Relaxed structures: Ag2MoBr6

One point defect at a time was put into a sheet of Ag2MoBr6: Ag-on-Mo antisite; Ag vacancy; Mo-on-Ag antisite. The perfect cell has 36 atoms. Its lattice was held, and the atoms relaxed.

A sheet of Ag2MoBr6, spin-polarized, relaxed in r2SCAN:
36
Lattice="13.8552 0 0 -6.9276 11.999 0 0 0 16.0211" pbc="T T F"
Br 4.835 0 6.516
Br 11.763 0 6.516
Br 1.046 1.812 6.516
Br 7.974 1.812 6.516
Br -2.418 4.187 6.516
Br 4.51 4.187 6.516
Br 1.371 5.999 6.516
Br 8.299 5.999 6.516
Br -2.418 7.812 6.516
Br 4.51 7.812 6.516
Br -5.881 10.187 6.516
Br 1.046 10.187 6.516
Mo 0 0 8.011
Mo 6.928 0 8.011
Ag 3.464 2 8.011
Ag 10.391 2 8.011
Ag 0 4 8.011
Ag 6.928 4 8.011
Mo -3.464 5.999 8.011
Mo 3.464 5.999 8.011
Ag 0 7.999 8.011
Ag 6.928 7.999 8.011
Ag -3.464 9.999 8.011
Ag 3.464 9.999 8.011
Br 2.093 0 9.506
Br 9.02 0 9.506
Br -1.046 1.812 9.506
Br 5.881 1.812 9.506
Br 2.418 4.187 9.506
Br 9.345 4.187 9.506
Br -1.371 5.999 9.506
Br 5.556 5.999 9.506
Br -4.51 7.812 9.506
Br 2.418 7.812 9.506
Br -1.046 10.187 9.506
Br 5.881 10.187 9.506

A sheet of Ag2MoBr6, spin-polarized, relaxed in PBEsol:
36
Lattice="13.6831 0 0 -6.8415 11.8499 0 0 0 16.0211" pbc="T T F"
Br 4.772 0 6.543
Br 11.614 0 6.543
Br 1.035 1.792 6.543
Br 7.876 1.792 6.543
Br -2.386 4.133 6.543
Br 4.455 4.133 6.543
Br 1.351 5.925 6.543
Br 8.193 5.925 6.543
Br -2.386 7.717 6.543
Br 4.455 7.717 6.543
Br -5.807 10.058 6.543
Br 1.035 10.058 6.543
Mo 0 0 8.011
Mo 6.842 0 8.011
Ag 3.421 1.975 8.011
Ag 10.262 1.975 8.011
Ag 0 3.95 8.011
Ag 6.842 3.95 8.011
Mo -3.421 5.925 8.011
Mo 3.421 5.925 8.011
Ag 0 7.9 8.011
Ag 6.842 7.9 8.011
Ag -3.421 9.875 8.011
Ag 3.421 9.875 8.011
Br 2.069 0 9.478
Br 8.911 0 9.478
Br -1.035 1.792 9.478
Br 5.807 1.792 9.478
Br 2.386 4.133 9.478
Br 9.228 4.133 9.478
Br -1.351 5.925 9.478
Br 5.49 5.925 9.478
Br -4.455 7.717 9.478
Br 2.386 7.717 9.478
Br -1.035 10.058 9.478
Br 5.807 10.058 9.478

A neutral Ag-on-Mo antisite in a sheet of Ag2MoBr6, 36-atom cell, spin-polarized, relaxed in r2SCAN:
36
Lattice="13.8552 0 0 -6.9276 11.999 0 0 0 16.0211" pbc="T T F"
Br 1.243 2.15 6.299
Br 11.277 4.314 6.3
Br -1.901 11.922 6.3
Br 4.457 7.718 6.422
Br 8.117 1.779 6.575
Br 4.473 4.14 6.556
Br 1.35 5.943 6.556
Br -2.516 7.918 6.575
Br 7.991 10.018 6.584
Br 4.682 11.929 6.584
Br 8.189 6.173 6.678
Br 1.253 10.177 6.678
Ag 3.379 1.952 7.837
Ag 0.003 3.901 7.837
Ag 0 -0.001 8.003
Mo 6.928 -0.001 8.003
Ag 10.47 1.954 8.003
Ag 6.969 3.975 8.003
Mo -3.463 5.998 8.003
Mo 3.464 5.998 8.003
Ag -0.041 8.022 8.003
Ag -3.542 10.043 8.003
Ag 6.926 8.096 8.169
Ag 3.55 10.045 8.169
Br 5.676 1.82 9.328
Br -1.26 5.824 9.328
Br 2.247 0.068 9.422
Br -1.063 1.979 9.422
Br 9.445 4.079 9.43
Br 5.578 6.054 9.449
Br 2.456 7.857 9.449
Br -1.188 10.218 9.43
Br 2.472 4.279 9.584
Br 8.829 0.074 9.706
Br -4.349 7.683 9.706
Br 5.686 9.847 9.707

A neutral Ag-on-Mo antisite in a sheet of Ag2MoBr6, 36-atom cell, spin-polarized, relaxed in PBEsol:
36
Lattice="13.6831 0 0 -6.8415 11.8499 0 0 0 16.0211" pbc="T T F"
Br 1.211 2.095 6.28
Br 11.152 4.288 6.322
Br -1.861 11.801 6.322
Br 4.408 7.633 6.476
Br 7.914 9.898 6.55
Br 4.617 11.802 6.55
Br 8.053 1.742 6.621
Br 4.411 4.092 6.603
Br 1.34 5.865 6.603
Br -2.517 7.844 6.621
Br 8.074 6.064 6.732
Br 1.216 10.024 6.732
Ag 3.29 1.876 7.834
Ag -0.019 3.786 7.834
Ag 0 -0.001 8.003
Mo 6.842 -0.001 8.003
Ag 10.391 1.9 8.003
Ag 6.885 3.924 8.003
Mo -3.42 5.924 8.003
Mo 3.421 5.924 8.003
Ag -0.042 7.924 8.003
Ag -3.549 9.948 8.003
Ag 6.861 8.062 8.171
Ag 3.553 9.972 8.171
Br 5.626 1.824 9.274
Br -1.232 5.783 9.274
Br 9.359 4.003 9.385
Br 5.503 5.982 9.402
Br 2.431 7.756 9.402
Br -1.211 10.106 9.385
Br 2.226 0.046 9.456
Br -1.072 1.95 9.456
Br 2.435 4.215 9.53
Br 8.703 0.047 9.684
Br -4.309 7.56 9.684
Br 5.632 9.753 9.726

A neutral Ag vacancy in a sheet of Ag2MoBr6, 36-atom cell, spin-polarized, relaxed in r2SCAN:
35
Lattice="13.8552 0 0 -6.9276 11.999 0 0 0 16.0211" pbc="T T F"
Br 7.971 1.753 6.449
Br 1.424 6.027 6.449
Br 7.924 10.219 6.449
Br -2.382 4.185 6.514
Br 8.279 5.97 6.514
Br -2.433 7.843 6.514
Br 11.758 0.021 6.564
Br 0.996 1.852 6.592
Br 4.57 4.211 6.592
Br 4.531 7.805 6.564
Br 1.03 10.173 6.564
Br -2.102 11.936 6.592
Mo 0.044 0.026 8.011
Mo 6.883 0.026 8.011
Ag 10.391 2.045 8.011
Ag -0.008 4.004 8.011
Ag 6.935 4.004 8.011
Mo 3.464 5.948 8.011
Mo -3.464 5.999 8.011
Ag -0.039 7.977 8.011
Ag 6.966 7.977 8.011
Ag -3.464 9.99 8.011
Ag 3.464 9.999 8.011
Br 5.932 1.852 9.429
Br 2.358 4.211 9.429
Br -4.826 11.936 9.429
Br 9.024 0.021 9.457
Br 9.31 4.185 9.507
Br -1.352 5.97 9.507
Br -4.495 7.843 9.507
Br 2.397 7.805 9.457
Br 5.898 10.173 9.457
Br 12.812 1.753 9.572
Br 5.503 6.027 9.572
Br -0.996 10.219 9.572

A neutral Ag vacancy in a sheet of Ag2MoBr6, 36-atom cell, spin-polarized, relaxed in PBEsol:
35
Lattice="13.6831 0 0 -6.8415 11.8499 0 0 0 16.0211" pbc="T T F"
Br 7.876 1.737 6.486
Br -2.361 4.131 6.545
Br 8.179 5.904 6.545
Br 1.399 5.952 6.486
Br -2.397 7.74 6.545
Br 7.829 10.085 6.486
Br 11.608 0.02 6.589
Br 0.988 1.828 6.603
Br 4.51 4.155 6.603
Br 4.476 7.712 6.589
Br 1.02 10.043 6.589
Br -2.077 11.791 6.603
Mo 0.047 0.027 8.011
Mo 6.795 0.027 8.011
Ag 10.262 2.009 8.011
Ag 0.001 3.95 8.011
Ag 6.841 3.95 8.011
Mo -3.421 5.925 8.011
Mo 3.421 5.871 8.011
Ag -0.03 7.883 8.011
Ag 6.871 7.883 8.011
Ag -3.421 9.876 8.011
Ag 3.421 9.875 8.011
Br 8.916 0.02 9.432
Br 5.854 1.828 9.418
Br 2.331 4.155 9.418
Br 2.366 7.712 9.432
Br 5.822 10.043 9.432
Br -4.764 11.791 9.418
Br 12.649 1.737 9.535
Br 9.203 4.131 9.477
Br -1.337 5.904 9.477
Br 5.442 5.952 9.535
Br -4.445 7.74 9.477
Br -0.987 10.085 9.535

A neutral Mo-on-Ag antisite in a sheet of Ag2MoBr6, 36-atom cell, spin-polarized, relaxed in r2SCAN:
36
Lattice="13.8552 0 0 -6.9276 11.999 0 0 0 16.0211" pbc="T T F"
Br 11.855 0.024 6.488
Br 4.651 0.203 6.52
Br 1.314 1.87 6.52
Br 4.427 3.926 6.52
Br 11.363 4.162 6.486
Br 8.314 6.077 6.486
Br 4.485 7.72 6.488
Br -2.358 7.76 6.486
Br 0.98 10.254 6.488
Br 7.886 1.905 6.56
Br 1.335 5.877 6.56
Br -5.757 10.217 6.56
Mo 0.056 0.032 8.011
Mo 6.871 0.032 8.011
Ag 10.391 1.919 8.011
Mo 3.464 2 8.011
Ag -0.147 4.085 8.011
Ag 7.075 4.085 8.011
Mo 3.464 5.935 8.011
Mo -3.464 5.999 8.011
Ag 0.07 8.04 8.011
Ag 6.858 8.04 8.011
Ag -3.464 9.829 8.011
Ag 3.464 9.999 8.011
Br 8.928 0.024 9.533
Br 2.277 0.203 9.501
Br -0.958 1.905 9.461
Br 5.614 1.87 9.501
Br 2.501 3.926 9.501
Br 9.42 4.162 9.535
Br 5.592 5.877 9.461
Br -1.387 6.077 9.535
Br 2.443 7.72 9.533
Br 9.286 7.76 9.535
Br -1.17 10.217 9.461
Br 5.948 10.254 9.533

A neutral Mo-on-Ag antisite in a sheet of Ag2MoBr6, 36-atom cell, spin-polarized, relaxed in PBEsol:
36
Lattice="13.6831 0 0 -6.8415 11.8499 0 0 0 16.0211" pbc="T T F"
Br 11.704 0.015 6.521
Br 11.192 4.093 6.503
Br 8.211 6.036 6.503
Br -2.299 7.646 6.503
Br 4.424 7.631 6.521
Br 0.976 10.128 6.521
Br 4.593 0.196 6.551
Br 1.294 1.85 6.551
Br 7.778 1.893 6.593
Br 4.376 3.879 6.551
Br 1.313 5.789 6.593
Br -5.67 10.093 6.593
Mo 0.065 0.037 8.011
Mo 6.777 0.037 8.011
Ag 10.262 1.876 8.011
Mo 3.421 1.975 8.011
Ag -0.199 4.065 8.011
Ag 7.04 4.065 8.011
Mo -3.421 5.925 8.011
Mo 3.421 5.85 8.011
Ag 0.086 7.949 8.011
Ag 6.756 7.949 8.011
Ag -3.421 9.645 8.011
Ag 3.421 9.875 8.011
Br -0.936 1.893 9.428
Br 5.528 5.789 9.428
Br -1.172 10.093 9.428
Br 8.821 0.015 9.5
Br 2.249 0.196 9.47
Br 5.548 1.85 9.47
Br 2.466 3.879 9.47
Br 9.333 4.093 9.518
Br -1.37 6.036 9.518
Br 2.418 7.631 9.5
Br 9.141 7.646 9.518
Br 5.865 10.128 9.5
